Relaxed crystal structures

BaBe2N2 (I4/mcm), relaxed in PBE:
{"group": "I4/mcm", "cell": {"a": 5.67, "c": 8.45}, "sites": [["Ba", "4a", 0, 0, 0.25], ["Be", "8h", 0.3714, 0.8714, 0], ["N", "8h", 0.1662, 0.6662, 0]]}

BaGeN2 (Cmce), relaxed in PBE:
{"group": "Cmce", "cell": {"a": 5.851, "b": 12.024, "c": 7.719}, "sites": [["Ba", "8f", 0, 0.1719, 0.0725], ["Ge", "8f", 0, 0.0562, 0.6456], ["N", "8e", 0.25, 0.3747, 0.25], ["N", "8f", 0, 0.0998, 0.4043]]}

BaReN3 (Pbcm), relaxed in PBE:
{"group": "Pbcm", "cell": {"a": 5.236, "b": 11.405, "c": 5.949}, "sites": [["Ba", "4d", 0.901, 0.3991, 0.25], ["Re", "4d", 0.4636, 0.1619, 0.25], ["N", "4d", 0.129, 0.1463, 0.25], ["N", "4d", 0.5988, 0.0211, 0.25], ["N", "4c", 0.5821, 0.25, 0]]}

Ba3SbN (P63/mmc), relaxed in PBE:
{"group": "P6_3/mmc", "cell": {"a": 7.623, "c": 6.7}, "sites": [["Ba", "6h", 0.1588, 0.3176, 0.25], ["Sb", "2d", "1/3", "2/3", 0.75], ["N", "2a", 0, 0, 0]]}

Ba2OsN4 (C2/m), relaxed in PBE:
{"group": "C2/m", "cell": {"a": 12.793, "b": 5.957, "c": 7.852, "beta": 117.85}, "sites": [["Ba", "4i", 0.5392, 0, 0.2568], ["Ba", "4i", 0.8428, 0, 0.2374], ["Os", "4i", 0.1852, 0, 0.2238], ["N", "4i", 0.3447, 0, 0.3555], ["N", "4i", 0.1122, 0, 0.372], ["N", "8j", 0.1428, 0.2444, 0.0736]]}

Ba5Re2N8 (P-4), relaxed in PBE:
{"group": "P-4", "cell": {"a": 6.533, "c": 7.626}, "sites": [["Re", "1a", 0, 0, 0], ["Re", "1d", 0.5, 0.5, 0.5], ["Ba", "1c", 0.5, 0.5, 0], ["Ba", "2g", 0, 0.5, 0.1673], ["Ba", "2g", 0, 0.5, 0.6501], ["N", "4h", 0.2053, 0.133, 0.1213], ["N", "4h", 0.6208, 0.6897, 0.6422]]}

Ba3WN4 (P-421c), no spin, relaxed in PBE:
{"group": "P-42_1c", "cell": {"a": 6.698, "c": 7.278}, "sites": [["W", "2a", 0, 0, 0], ["Ba", "2b", 0, 0, 0.5], ["Ba", "4d", 0, 0.5, 0.1597], ["N", "8e", 0.1916, 0.1297, 0.1487]]}

Ba2ZnN2 (I4/mmm), relaxed in PBE:
{"group": "I4/mmm", "cell": {"a": 4.2, "c": 12.957}, "sites": [["Ba", "4e", 0, 0, 0.3439], ["Zn", "2a", 0, 0, 0], ["N", "4e", 0, 0, 0.1419]]}
